Relaxed structures from a DFT study of HfCp(NMe2)3 adsorbed on bare TiN(111), ending in Ti

They can include metastable forms and reference structures, such as a clean host or a free molecule. Learned potentials proposed many of the starting structures, and made any amorphous part.

A slab (C11H23HfN60O19Ti76, net moment 10.7 μB), relaxed in r2SCAN+rVV10 with the first 76 atoms held:
190
Lattice="13.0203 0 0 -6.5102 11.2759 0 0 0 32" pbc="T T F"
O 1.713 0.198 5
O 6.853 0.791 5
O 11.992 1.385 5
O 4.112 1.978 5
O 9.251 2.572 5
O 1.371 3.165 5
O 6.51 3.759 5
O -1.371 4.352 5
O 3.769 4.946 5
O 8.909 5.539 5
O 1.028 6.133 5
O 6.168 6.726 5
O -1.713 7.319 5
O 3.426 7.913 5
O -4.454 8.506 5
O 0.685 9.1 5
O 5.825 9.693 5
O -2.056 10.287 5
O 3.084 10.88 5
Ti 3.426 0.396 5.95
Ti 8.566 0.989 5.95
Ti 0.685 1.583 5.95
Ti 5.825 2.176 5.95
Ti 10.964 2.769 5.95
Ti 3.084 3.363 5.95
Ti 8.223 3.957 5.95
Ti 0.343 4.55 5.95
Ti 5.482 5.143 5.95
Ti -2.398 5.737 5.95
Ti 2.741 6.33 5.95
Ti 7.881 6.924 5.95
Ti 0 7.517 5.95
Ti 5.14 8.111 5.95
Ti -2.741 8.704 5.95
Ti 2.398 9.298 5.95
Ti -5.482 9.891 5.95
Ti -0.343 10.485 5.95
Ti 4.797 11.078 5.95
N 0 0 7.17
N 5.14 0.594 7.17
N 10.279 1.187 7.17
N 2.398 1.78 7.17
N 7.538 2.374 7.17
N -0.343 2.967 7.17
N 4.797 3.561 7.17
N 9.937 4.154 7.17
N 2.056 4.748 7.17
N 7.195 5.341 7.17
N -0.685 5.935 7.17
N 4.454 6.528 7.17
N -3.426 7.122 7.17
N 1.713 7.715 7.17
N 6.853 8.309 7.17
N -1.028 8.902 7.17
N 4.112 9.495 7.17
N -3.769 10.089 7.17
N 1.371 10.682 7.17
Ti 1.713 0.198 8.389
Ti 6.853 0.791 8.389
Ti 11.992 1.385 8.389
Ti 4.112 1.978 8.389
Ti 9.251 2.572 8.389
Ti 1.371 3.165 8.389
Ti 6.51 3.759 8.389
Ti -1.371 4.352 8.389
Ti 3.769 4.946 8.389
Ti 8.909 5.539 8.389
Ti 1.028 6.133 8.389
Ti 6.168 6.726 8.389
Ti -1.713 7.319 8.389
Ti 3.426 7.913 8.389
Ti -4.454 8.506 8.389
Ti 0.685 9.1 8.389
Ti 5.825 9.693 8.389
Ti -2.056 10.287 8.389
Ti 3.084 10.88 8.389
N 3.426 0.397 9.624
N 8.565 0.989 9.626
N 0.683 1.583 9.627
N 5.826 2.179 9.623
N 10.964 2.772 9.626
N 3.084 3.365 9.627
N 8.223 3.958 9.626
N 0.342 4.552 9.626
N 5.481 5.145 9.628
N -2.398 5.74 9.626
N 2.742 6.332 9.627
N 7.882 6.925 9.627
N 0.001 7.518 9.625
N 5.14 8.109 9.628
N -2.74 8.707 9.628
N 2.4 9.299 9.627
N -5.487 9.892 9.623
N -0.343 10.485 9.624
N 4.796 11.078 9.626
Ti -3.792 10.085 10.847
Ti 0 0.003 10.871
Ti 5.146 0.604 10.853
Ti 10.283 1.19 10.86
Ti 2.397 1.783 10.867
Ti 7.533 2.383 10.866
Ti -0.343 2.974 10.865
Ti 4.801 3.56 10.873
Ti 9.934 4.155 10.866
Ti 2.052 4.753 10.865
Ti 7.195 5.346 10.861
Ti -0.687 5.939 10.865
Ti 4.454 6.529 10.872
Ti -3.421 7.135 10.874
Ti 1.718 7.713 10.868
Ti 6.85 8.309 10.867
Ti -1.018 8.892 10.863
Ti 4.114 9.497 10.866
Ti 1.364 10.681 10.87
N 1.698 0.196 12.083
N 6.854 0.799 12.071
N 11.992 1.389 12.082
N 4.115 1.988 12.085
N 9.251 2.572 12.076
N 1.365 3.17 12.082
N 6.509 3.759 12.081
N -1.374 4.354 12.083
N 3.764 4.95 12.086
N 8.905 5.536 12.083
N 1.02 6.142 12.085
N 6.166 6.721 12.089
N -1.703 7.322 12.087
N 3.429 7.916 12.089
N -4.463 8.513 12.084
N 0.686 9.094 12.078
N 5.831 9.695 12.089
N -2.05 10.28 12.052
N 3.086 10.879 12.075
Ti 3.425 0.388 13.204
Ti 8.577 0.989 13.183
Ti 0.672 1.589 13.205
Ti 5.816 2.132 13.22
Ti 10.96 2.766 13.213
Ti 3.075 3.383 13.201
Ti 8.21 3.94 13.207
Ti 0.336 4.563 13.211
Ti 5.484 5.12 13.211
Ti -2.402 5.737 13.2
Ti 2.729 6.338 13.215
Ti 7.883 6.921 13.198
Ti -0.004 7.525 13.201
Ti 5.151 8.111 13.216
Ti -2.728 8.741 13.212
Ti 2.393 9.298 13.201
Ti -5.47 9.883 13.205
Ti 4.802 11.079 13.21
Ti -0.349 10.493 13.268
C 5.123 0.592 14.902
C -1.593 9.493 15.047
C -3 10.13 15.027
H 0.446 10.501 15.061
C 3.679 0.327 15.235
H 5.505 1.561 15.3
C -0.65 10.62 15.413
H -1.474 8.565 15.613
H -3.772 9.668 15.645
H 3.223 0.798 16.099
H 2.545 8.834 16.318
H 2.32 10.567 16.571
H 6.321 3.117 16.921
H 8.709 2.511 17.129
C 2.391 9.602 17.095
H 5.095 2.034 17.585
Hf -0.174 10.778 17.621
H 3.298 9.641 17.713
N 7.084 1.359 17.827
C 6.104 2.431 17.753
H 1.343 7.23 17.799
H -1.623 8.46 17.938
H -3.31 8.984 17.921
N 1.196 9.334 17.879
C 8.428 1.878 17.982
H 9.152 1.064 18.053
C 1.249 8.043 18.531
C -2.362 9.073 18.471
N -1.924 10.455 18.568
H 2.656 0.028 18.679
H 6.075 3.021 18.68
H 8.515 2.486 18.892
H 0.347 7.874 19.121
C 3.607 0.007 19.233
H 2.111 7.978 19.209
H 3.967 1.033 19.329
H -2.503 8.619 19.462
H -3.123 10.911 20.243

A slab (C11H23HfN60O19Ti76, net moment 10.1 μB), relaxed in r2SCAN+rVV10 with the first 76 atoms held:
190
Lattice="13.0203 0 0 -6.5102 11.2759 0 0 0 32" pbc="T T F"
O 1.713 0.198 5
O 6.853 0.791 5
O 11.992 1.385 5
O 4.112 1.978 5
O 9.251 2.572 5
O 1.371 3.165 5
O 6.51 3.759 5
O -1.371 4.352 5
O 3.769 4.946 5
O 8.909 5.539 5
O 1.028 6.133 5
O 6.168 6.726 5
O -1.713 7.319 5
O 3.426 7.913 5
O -4.454 8.506 5
O 0.685 9.1 5
O 5.825 9.693 5
O -2.056 10.287 5
O 3.084 10.88 5
Ti 3.426 0.396 5.95
Ti 8.566 0.989 5.95
Ti 0.685 1.583 5.95
Ti 5.825 2.176 5.95
Ti 10.964 2.769 5.95
Ti 3.084 3.363 5.95
Ti 8.223 3.957 5.95
Ti 0.343 4.55 5.95
Ti 5.482 5.143 5.95
Ti -2.398 5.737 5.95
Ti 2.741 6.33 5.95
Ti 7.881 6.924 5.95
Ti 0 7.517 5.95
Ti 5.14 8.111 5.95
Ti -2.741 8.704 5.95
Ti 2.398 9.298 5.95
Ti -5.482 9.891 5.95
Ti -0.343 10.485 5.95
Ti 4.797 11.078 5.95
N 0 0 7.17
N 5.14 0.594 7.17
N 10.279 1.187 7.17
N 2.398 1.78 7.17
N 7.538 2.374 7.17
N -0.343 2.967 7.17
N 4.797 3.561 7.17
N 9.937 4.154 7.17
N 2.056 4.748 7.17
N 7.195 5.341 7.17
N -0.685 5.935 7.17
N 4.454 6.528 7.17
N -3.426 7.122 7.17
N 1.713 7.715 7.17
N 6.853 8.309 7.17
N -1.028 8.902 7.17
N 4.112 9.495 7.17
N -3.769 10.089 7.17
N 1.371 10.682 7.17
Ti 1.713 0.198 8.389
Ti 6.853 0.791 8.389
Ti 11.992 1.385 8.389
Ti 4.112 1.978 8.389
Ti 9.251 2.572 8.389
Ti 1.371 3.165 8.389
Ti 6.51 3.759 8.389
Ti -1.371 4.352 8.389
Ti 3.769 4.946 8.389
Ti 8.909 5.539 8.389
Ti 1.028 6.133 8.389
Ti 6.168 6.726 8.389
Ti -1.713 7.319 8.389
Ti 3.426 7.913 8.389
Ti -4.454 8.506 8.389
Ti 0.685 9.1 8.389
Ti 5.825 9.693 8.389
Ti -2.056 10.287 8.389
Ti 3.084 10.88 8.389
N 3.423 0.399 9.627
N 8.571 0.99 9.626
N 0.681 1.584 9.633
N 5.822 2.176 9.623
N 10.97 2.768 9.63
N 3.079 3.36 9.626
N 8.231 3.956 9.62
N 0.336 4.55 9.633
N 5.483 5.142 9.616
N -2.394 5.737 9.629
N 2.739 6.332 9.62
N 7.886 6.924 9.62
N -0.002 7.515 9.63
N 5.139 8.112 9.619
N -2.74 8.705 9.625
N 2.4 9.298 9.625
N -5.485 9.899 9.627
N -0.344 10.487 9.624
N 4.801 11.081 9.632
Ti 2.05 4.76 10.842
Ti 6.852 8.311 10.849
Ti 0 0.013 10.886
Ti 5.134 0.596 10.867
Ti 10.285 1.194 10.878
Ti 2.387 1.778 10.882
Ti 7.533 2.375 10.856
Ti -0.344 2.953 10.894
Ti 4.787 3.565 10.859
Ti 9.945 4.157 10.862
Ti 7.197 5.335 10.851
Ti -0.681 5.942 10.881
Ti 4.458 6.524 10.855
Ti -3.42 7.12 10.871
Ti 1.705 7.709 10.866
Ti -1.027 8.911 10.867
Ti 4.114 9.498 10.865
Ti -3.768 10.095 10.857
Ti 1.371 10.681 10.857
N 1.703 0.206 12.109
N 6.843 0.79 12.072
N 11.985 1.385 12.132
N 4.107 1.982 12.083
N 9.243 2.564 12.079
N 1.371 3.165 12.079
N 6.497 3.753 12.057
N -1.367 4.362 12.105
N 3.779 4.939 12.071
N 8.912 5.544 12.067
N 1.034 6.152 12.121
N 6.171 6.725 12.06
N -1.708 7.322 12.079
N 3.428 7.915 12.066
N -4.45 8.505 12.06
N 0.687 9.1 12.08
N 5.822 9.691 12.075
N -2.057 10.29 12.081
N 3.088 10.878 12.073
Ti 3.431 0.392 13.209
Ti 8.542 0.955 13.18
Ti 5.834 2.191 13.202
Ti 3.093 3.359 13.189
Ti 8.249 3.972 13.174
Ti 0.381 4.541 13.204
Ti 5.517 5.137 13.187
Ti 2.794 6.326 13.166
Ti 7.873 6.934 13.182
Ti -0.017 7.546 13.226
Ti 5.143 8.094 13.199
Ti -2.738 8.697 13.192
Ti 2.403 9.3 13.203
Ti -5.475 9.855 13.175
Ti -0.341 10.479 13.214
Ti 4.787 11.049 13.228
Ti 0.641 1.605 13.311
Ti 10.93 2.819 13.272
Ti -2.43 5.725 13.28
C 9.718 4.063 14.816
H 8.583 4.147 15.077
H 2.988 5.752 15.087
H 1.126 7.239 15.068
H 5.994 10.483 15.203
H 11.291 0.56 15.297
H 2.65 3.936 15.263
N 0.875 5.125 15.295
H -2.809 6.253 15.267
N 0.301 1.178 15.488
C 2.303 4.962 15.52
C -2.534 5.18 15.462
H -0.564 6.667 15.479
H 9.74 1.942 15.56
C 10.301 2.879 15.571
H -4.659 10.993 15.623
C 12.263 0.194 15.683
C 0.502 6.49 15.653
Hf -0.261 3.29 15.866
H 2.336 1.37 16.048
C 1.521 0.649 16.122
H 2.589 5.058 16.577
H 0.721 6.76 16.694
H 5.566 11.217 16.738
C -2.141 4.783 16.761
C 10.712 3.386 16.884
H 1.359 0.405 17.178
H -1.772 5.446 17.534
H 10.734 2.818 17.805
N 0.63 3.314 17.757
H 1.302 5.301 17.983
H -0.236 1.415 18.108
C 0.258 2.229 18.645
C 1.139 4.398 18.567
H 2.09 4.138 19.058
H 1.129 1.8 19.162
H -0.443 2.571 19.425
H 0.431 4.661 19.37

A slab (C11H23HfN60O19Ti76, net moment 11.1 μB), relaxed in r2SCAN+rVV10 with the first 76 atoms held:
190
Lattice="13.0203 0 0 -6.5102 11.2759 0 0 0 32" pbc="T T F"
O 1.713 0.198 5
O 6.853 0.791 5
O 11.992 1.385 5
O 4.112 1.978 5
O 9.251 2.572 5
O 1.371 3.165 5
O 6.51 3.759 5
O -1.371 4.352 5
O 3.769 4.946 5
O 8.909 5.539 5
O 1.028 6.133 5
O 6.168 6.726 5
O -1.713 7.319 5
O 3.426 7.913 5
O -4.454 8.506 5
O 0.685 9.1 5
O 5.825 9.693 5
O -2.056 10.287 5
O 3.084 10.88 5
Ti 3.426 0.396 5.95
Ti 8.566 0.989 5.95
Ti 0.685 1.583 5.95
Ti 5.825 2.176 5.95
Ti 10.964 2.769 5.95
Ti 3.084 3.363 5.95
Ti 8.223 3.957 5.95
Ti 0.343 4.55 5.95
Ti 5.482 5.143 5.95
Ti -2.398 5.737 5.95
Ti 2.741 6.33 5.95
Ti 7.881 6.924 5.95
Ti 0 7.517 5.95
Ti 5.14 8.111 5.95
Ti -2.741 8.704 5.95
Ti 2.398 9.298 5.95
Ti -5.482 9.891 5.95
Ti -0.343 10.485 5.95
Ti 4.797 11.078 5.95
N 0 0 7.17
N 5.14 0.594 7.17
N 10.279 1.187 7.17
N 2.398 1.78 7.17
N 7.538 2.374 7.17
N -0.343 2.967 7.17
N 4.797 3.561 7.17
N 9.937 4.154 7.17
N 2.056 4.748 7.17
N 7.195 5.341 7.17
N -0.685 5.935 7.17
N 4.454 6.528 7.17
N -3.426 7.122 7.17
N 1.713 7.715 7.17
N 6.853 8.309 7.17
N -1.028 8.902 7.17
N 4.112 9.495 7.17
N -3.769 10.089 7.17
N 1.371 10.682 7.17
Ti 1.713 0.198 8.389
Ti 6.853 0.791 8.389
Ti 11.992 1.385 8.389
Ti 4.112 1.978 8.389
Ti 9.251 2.572 8.389
Ti 1.371 3.165 8.389
Ti 6.51 3.759 8.389
Ti -1.371 4.352 8.389
Ti 3.769 4.946 8.389
Ti 8.909 5.539 8.389
Ti 1.028 6.133 8.389
Ti 6.168 6.726 8.389
Ti -1.713 7.319 8.389
Ti 3.426 7.913 8.389
Ti -4.454 8.506 8.389
Ti 0.685 9.1 8.389
Ti 5.825 9.693 8.389
Ti -2.056 10.287 8.389
Ti 3.084 10.88 8.389
N 3.427 0.397 9.626
N 8.566 0.989 9.626
N 0.686 1.581 9.624
N 5.825 2.175 9.627
N 10.964 2.772 9.628
N 3.085 3.365 9.627
N 8.22 3.958 9.624
N 0.343 4.551 9.625
N 5.482 5.144 9.625
N -2.399 5.738 9.624
N 2.74 6.331 9.628
N 7.88 6.924 9.627
N 0.002 7.521 9.623
N 5.139 8.112 9.626
N -2.741 8.705 9.627
N 2.398 9.297 9.626
N -5.484 9.893 9.625
N -0.345 10.486 9.627
N 4.796 11.079 9.626
Ti 13.017 0.002 10.864
Ti 5.139 0.595 10.871
Ti 10.282 1.198 10.872
Ti 2.4 1.781 10.869
Ti 7.535 2.374 10.864
Ti -0.335 2.952 10.853
Ti 4.799 3.564 10.866
Ti 9.917 4.152 10.852
Ti 2.051 4.748 10.873
Ti 7.194 5.344 10.868
Ti -0.682 5.948 10.855
Ti 4.457 6.529 10.861
Ti -3.427 7.121 10.871
Ti 1.707 7.72 10.87
Ti 6.851 8.315 10.864
Ti -1.023 8.904 10.87
Ti 4.109 9.495 10.865
Ti -3.773 10.095 10.861
Ti 1.369 10.685 10.862
N 1.705 0.205 12.083
N 6.851 0.786 12.088
N 12.002 1.383 12.081
N 4.116 1.979 12.086
N 9.241 2.578 12.08
N 1.371 3.158 12.084
N 6.517 3.759 12.084
N -1.375 4.35 12.06
N 3.773 4.945 12.081
N 8.9 5.537 12.085
N 1.028 6.139 12.084
N 6.167 6.729 12.079
N -1.711 7.329 12.08
N 3.426 7.914 12.078
N -4.46 8.511 12.078
N 0.684 9.1 12.081
N 5.821 9.694 12.082
N -2.06 10.293 12.082
N 3.079 10.876 12.082
Ti 3.414 0.401 13.213
Ti 8.57 0.986 13.197
Ti 0.681 1.581 13.198
Ti 5.838 2.178 13.216
Ti 10.974 2.791 13.204
Ti 3.093 3.354 13.202
Ti 8.229 3.949 13.198
Ti 0.327 4.549 13.24
Ti 5.495 5.143 13.21
Ti -2.39 5.734 13.235
Ti 2.76 6.338 13.193
Ti 7.869 6.929 13.2
Ti -0.015 7.487 13.218
Ti 5.14 8.108 13.213
Ti -2.75 8.725 13.191
Ti 2.383 9.283 13.207
Ti -5.486 9.899 13.21
Ti -0.344 10.462 13.211
Ti 4.792 11.079 13.198
C -0.71 5.916 14.956
C -0.89 3.53 15.053
C -2.334 4.153 15.052
C 0.077 4.662 15.283
C -2.165 5.63 15.284
H -0.294 6.858 15.367
H -0.723 2.603 15.604
H 9.887 3.652 15.602
H -2.821 6.211 15.926
H 0.895 4.637 15.999
H 1.244 2.753 16.725
H -1.848 7.704 17.231
Hf -1.292 4.715 17.355
H -0.206 8.325 17.438
H 8.256 3.376 17.514
H 0.639 1.333 17.58
H 9.791 2.491 17.601
C 0.887 2.399 17.694
C -0.991 7.716 17.911
C 9.181 3.253 18.098
N -0.247 3.161 18.18
N 9.913 4.499 18.24
N -0.522 6.375 18.213
H 1.734 2.458 18.392
H 8.199 5.725 18.456
H 1.443 6.985 18.704
H -1.308 8.241 18.823
C 9.144 5.487 18.967
H 8.897 2.846 19.08
H -3.306 6.41 19.079
C 0.602 6.419 19.131
H 12.086 1.573 19.407
H 0.949 5.411 19.358
C -0.659 2.636 19.476
H -1.516 3.187 19.865
H 8.884 5.128 19.974
H 0.324 6.91 20.074
H 0.157 2.712 20.208

A slab (C11H23HfN60O19Ti76, net moment 5.7 μB), relaxed in r2SCAN+rVV10 with the first 76 atoms held:
190
Lattice="13.0203 0 0 -6.5102 11.2759 0 0 0 32" pbc="T T F"
O 1.713 0.198 5
O 6.853 0.791 5
O 11.992 1.385 5
O 4.112 1.978 5
O 9.251 2.572 5
O 1.371 3.165 5
O 6.51 3.759 5
O -1.371 4.352 5
O 3.769 4.946 5
O 8.909 5.539 5
O 1.028 6.133 5
O 6.168 6.726 5
O -1.713 7.319 5
O 3.426 7.913 5
O -4.454 8.506 5
O 0.685 9.1 5
O 5.825 9.693 5
O -2.056 10.287 5
O 3.084 10.88 5
Ti 3.426 0.396 5.95
Ti 8.566 0.989 5.95
Ti 0.685 1.583 5.95
Ti 5.825 2.176 5.95
Ti 10.964 2.769 5.95
Ti 3.084 3.363 5.95
Ti 8.223 3.957 5.95
Ti 0.343 4.55 5.95
Ti 5.482 5.143 5.95
Ti -2.398 5.737 5.95
Ti 2.741 6.33 5.95
Ti 7.881 6.924 5.95
Ti 0 7.517 5.95
Ti 5.14 8.111 5.95
Ti -2.741 8.704 5.95
Ti 2.398 9.298 5.95
Ti -5.482 9.891 5.95
Ti -0.343 10.485 5.95
Ti 4.797 11.078 5.95
N 0 0 7.17
N 5.14 0.594 7.17
N 10.279 1.187 7.17
N 2.398 1.78 7.17
N 7.538 2.374 7.17
N -0.343 2.967 7.17
N 4.797 3.561 7.17
N 9.937 4.154 7.17
N 2.056 4.748 7.17
N 7.195 5.341 7.17
N -0.685 5.935 7.17
N 4.454 6.528 7.17
N -3.426 7.122 7.17
N 1.713 7.715 7.17
N 6.853 8.309 7.17
N -1.028 8.902 7.17
N 4.112 9.495 7.17
N -3.769 10.089 7.17
N 1.371 10.682 7.17
Ti 1.713 0.198 8.389
Ti 6.853 0.791 8.389
Ti 11.992 1.385 8.389
Ti 4.112 1.978 8.389
Ti 9.251 2.572 8.389
Ti 1.371 3.165 8.389
Ti 6.51 3.759 8.389
Ti -1.371 4.352 8.389
Ti 3.769 4.946 8.389
Ti 8.909 5.539 8.389
Ti 1.028 6.133 8.389
Ti 6.168 6.726 8.389
Ti -1.713 7.319 8.389
Ti 3.426 7.913 8.389
Ti -4.454 8.506 8.389
Ti 0.685 9.1 8.389
Ti 5.825 9.693 8.389
Ti -2.056 10.287 8.389
Ti 3.084 10.88 8.389
N 3.424 0.389 9.623
N 8.559 0.989 9.62
N 0.685 1.592 9.621
N 5.819 2.181 9.624
N 10.962 2.772 9.621
N 3.089 3.37 9.629
N 8.226 3.959 9.63
N 0.349 4.56 9.624
N 5.483 5.146 9.637
N -2.399 5.737 9.632
N 2.746 6.334 9.628
N 7.885 6.923 9.634
N -0.002 7.515 9.628
N 5.141 8.111 9.633
N -2.741 8.698 9.63
N 2.401 9.305 9.625
N -5.48 9.884 9.627
N -0.346 10.476 9.627
N 4.796 11.077 9.618
Ti 10.275 1.179 10.842
Ti 2.427 1.783 10.835
Ti -0.365 3.01 10.84
Ti 1.723 7.732 10.848
Ti -6.505 11.271 10.825
Ti 5.135 0.593 10.853
Ti 7.535 2.371 10.853
Ti 4.785 3.56 10.886
Ti 9.946 4.156 10.88
Ti 2.082 4.756 10.882
Ti 7.195 5.341 10.878
Ti -0.698 5.935 10.871
Ti 4.456 6.54 10.876
Ti -3.42 7.116 10.879
Ti 6.868 8.306 10.879
Ti -1.032 8.886 10.878
Ti 4.106 9.506 10.863
Ti -3.781 10.072 10.878
Ti 1.366 10.694 10.86
N 11.978 1.369 12.001
N 1.382 3.181 12.014
N 1.032 6.14 12.028
N 5.832 9.704 12.034
N 1.719 0.193 12.063
N 6.831 0.78 12.052
N 4.108 1.982 12.136
N 9.256 2.56 12.077
N 6.509 3.767 12.09
N -1.371 4.345 12.142
N 3.763 4.941 12.121
N 8.91 5.54 12.105
N 6.167 6.739 12.101
N -1.717 7.314 12.103
N 3.425 7.908 12.093
N -4.459 8.522 12.12
N 0.685 9.093 12.078
N -2.058 10.278 12.076
N 3.098 10.899 12.073
Ti 0.657 1.609 13.094
Ti 3.428 0.37 13.194
Ti 8.569 0.984 13.172
Ti 5.874 2.167 13.167
Ti 11.014 2.645 13.247
Ti 8.235 3.931 13.208
Ti 0.371 4.55 13.245
Ti 5.473 5.169 13.21
Ti -2.399 5.737 13.214
Ti 7.883 6.953 13.213
Ti 0.04 7.47 13.239
Ti 5.141 8.165 13.21
Ti -2.743 8.71 13.218
Ti 2.405 9.295 13.175
Ti -0.334 10.473 13.185
Ti 3.022 3.342 13.288
Ti 2.67 6.332 13.257
Ti -5.572 9.972 13.294
Ti 4.819 11.091 13.297
H 10.117 1.133 14.167
H 1.766 7.848 14.151
H 5.74 9.586 14.389
H 4.667 1.089 14.823
C -0.739 1.513 14.829
C 0.434 0.585 14.889
C 0.771 5.954 14.986
H 2.967 0.56 15.255
N 0.008 4.747 15.311
H -1.722 5.992 15.262
H 0.196 6.862 15.309
N 3.252 2.677 15.425
C 3.743 1.32 15.486
H 1.726 6.029 15.535
H -2.036 4.232 15.565
H 5.183 3.514 15.759
C -1.341 5.054 15.757
Hf 1.072 2.911 15.855
C 11.913 1.757 16.197
C 4.17 3.536 16.198
H 3.827 4.57 16.182
C 0.722 0.386 16.28
H 4.121 1.03 16.475
H 11.065 2.341 16.528
H -5.009 11.02 16.672
H -1.394 5.302 16.826
C -0.233 1.069 17.062
H 4.25 3.2 17.239
H 0.696 5.769 17.566
N 1.421 3.801 17.677
H -0.275 1.091 18.143
H 2.306 1.953 18.211
C 1.153 5.086 18.279
H 2.079 5.557 18.645
C 2.025 2.916 18.657
H 2.938 3.352 19.088
H 0.48 4.994 19.146
H 1.341 2.7 19.491

A slab (C11H23HfN60O19Ti76, net moment 4.9 μB), relaxed in r2SCAN+rVV10 with the first 76 atoms held:
190
Lattice="13.0203 0 0 -6.5102 11.2759 0 0 0 32" pbc="T T F"
O 1.713 0.198 5
O 6.853 0.791 5
O 11.992 1.385 5
O 4.112 1.978 5
O 9.251 2.572 5
O 1.371 3.165 5
O 6.51 3.759 5
O -1.371 4.352 5
O 3.769 4.946 5
O 8.909 5.539 5
O 1.028 6.133 5
O 6.168 6.726 5
O -1.713 7.319 5
O 3.426 7.913 5
O -4.454 8.506 5
O 0.685 9.1 5
O 5.825 9.693 5
O -2.056 10.287 5
O 3.084 10.88 5
Ti 3.426 0.396 5.95
Ti 8.566 0.989 5.95
Ti 0.685 1.583 5.95
Ti 5.825 2.176 5.95
Ti 10.964 2.769 5.95
Ti 3.084 3.363 5.95
Ti 8.223 3.957 5.95
Ti 0.343 4.55 5.95
Ti 5.482 5.143 5.95
Ti -2.398 5.737 5.95
Ti 2.741 6.33 5.95
Ti 7.881 6.924 5.95
Ti 0 7.517 5.95
Ti 5.14 8.111 5.95
Ti -2.741 8.704 5.95
Ti 2.398 9.298 5.95
Ti -5.482 9.891 5.95
Ti -0.343 10.485 5.95
Ti 4.797 11.078 5.95
N 0 0 7.17
N 5.14 0.594 7.17
N 10.279 1.187 7.17
N 2.398 1.78 7.17
N 7.538 2.374 7.17
N -0.343 2.967 7.17
N 4.797 3.561 7.17
N 9.937 4.154 7.17
N 2.056 4.748 7.17
N 7.195 5.341 7.17
N -0.685 5.935 7.17
N 4.454 6.528 7.17
N -3.426 7.122 7.17
N 1.713 7.715 7.17
N 6.853 8.309 7.17
N -1.028 8.902 7.17
N 4.112 9.495 7.17
N -3.769 10.089 7.17
N 1.371 10.682 7.17
Ti 1.713 0.198 8.389
Ti 6.853 0.791 8.389
Ti 11.992 1.385 8.389
Ti 4.112 1.978 8.389
Ti 9.251 2.572 8.389
Ti 1.371 3.165 8.389
Ti 6.51 3.759 8.389
Ti -1.371 4.352 8.389
Ti 3.769 4.946 8.389
Ti 8.909 5.539 8.389
Ti 1.028 6.133 8.389
Ti 6.168 6.726 8.389
Ti -1.713 7.319 8.389
Ti 3.426 7.913 8.389
Ti -4.454 8.506 8.389
Ti 0.685 9.1 8.389
Ti 5.825 9.693 8.389
Ti -2.056 10.287 8.389
Ti 3.084 10.88 8.389
N 3.423 0.395 9.625
N 8.567 0.993 9.624
N 0.683 1.584 9.628
N 5.821 2.18 9.623
N 10.967 2.778 9.626
N 3.084 3.364 9.627
N 8.223 3.961 9.629
N 0.343 4.553 9.625
N 5.486 5.141 9.631
N -2.401 5.738 9.628
N 2.743 6.332 9.626
N 7.881 6.923 9.631
N -0.001 7.52 9.626
N 5.14 8.108 9.626
N -2.746 8.702 9.63
N 2.398 9.295 9.623
N -5.481 9.89 9.623
N -0.346 10.484 9.623
N 4.8 11.079 9.627
Ti 10.299 1.207 10.84
Ti 4.112 9.492 10.849
Ti 1.367 10.682 10.847
Ti 5.141 0.598 10.861
Ti 2.396 1.779 10.869
Ti 7.518 2.382 10.854
Ti -0.346 2.974 10.872
Ti 4.789 3.56 10.871
Ti 9.934 4.169 10.872
Ti 2.054 4.746 10.863
Ti 7.201 5.337 10.88
Ti -0.691 5.948 10.857
Ti 4.464 6.522 10.864
Ti -3.422 7.114 10.878
Ti 1.711 7.721 10.861
Ti 6.846 8.312 10.873
Ti -1.036 8.91 10.855
Ti -3.775 10.094 10.871
Ti -6.507 11.269 10.869
N 3.099 10.887 12.026
N 1.705 0.201 12.086
N 6.824 0.775 12.062
N 11.997 1.397 12.061
N 4.097 1.982 12.088
N 9.26 2.571 12.056
N 1.376 3.156 12.084
N 6.51 3.775 12.084
N -1.367 4.357 12.096
N 3.769 4.957 12.085
N 8.902 5.548 12.111
N 1.03 6.138 12.073
N 6.159 6.728 12.097
N -1.711 7.337 12.088
N 3.438 7.899 12.075
N -4.455 8.507 12.088
N 0.668 9.097 12.057
N 5.821 9.678 12.088
N -2.056 10.279 12.082
Ti 3.459 0.392 13.202
Ti 8.517 0.956 13.16
Ti 0.676 1.575 13.188
Ti 5.851 2.167 13.191
Ti 3.087 3.388 13.211
Ti 0.359 4.58 13.191
Ti 5.482 5.146 13.211
Ti 2.739 6.337 13.208
Ti 7.858 6.942 13.211
Ti -0.011 7.502 13.194
Ti 5.12 8.123 13.226
Ti -2.74 8.698 13.213
Ti 2.379 9.288 13.238
Ti -5.482 9.898 13.21
Ti -0.346 10.469 13.207
Ti 4.791 11.067 13.197
Ti 10.941 2.764 13.284
Ti 8.292 3.918 13.258
Ti -2.4 5.671 13.252
H 10.239 1.204 13.997
H 7.536 2.348 14.149
H 5.156 0.597 14.191
H -0.666 5.955 14.18
C 9.929 4.107 14.684
C 3.602 10.199 14.846
C 2.208 10.773 14.848
H 8.878 4.131 15.144
C 3.462 8.806 15.236
C 1.322 9.691 15.25
N 10.767 3.187 15.396
C 2.078 8.488 15.448
H 4.275 8.133 15.528
H 0.272 9.78 15.542
H -0.598 4.507 15.653
H 1.699 7.567 15.88
Hf 10.01 1.179 15.981
H 12.839 0.248 16.169
H 6.7 0.765 16.21
C -1.162 3.74 16.202
H -0.474 2.943 16.491
H 6.408 2.467 16.581
C 6.938 1.56 16.913
N 8.363 1.777 16.976
H -1.553 4.224 17.107
C 12.578 0.121 17.226
N 11.218 0.559 17.486
H 6.204 10.333 17.469
H 8.247 3.797 17.617
H 0.282 0.697 17.821
H 6.535 1.286 17.898
C 8.687 2.836 17.922
H 9.77 2.98 18.006
C 10.865 0.351 18.877
H 8.316 2.599 18.929
H 9.829 0.633 19.062
H 4.473 10.571 19.159
H 11.512 0.938 19.545
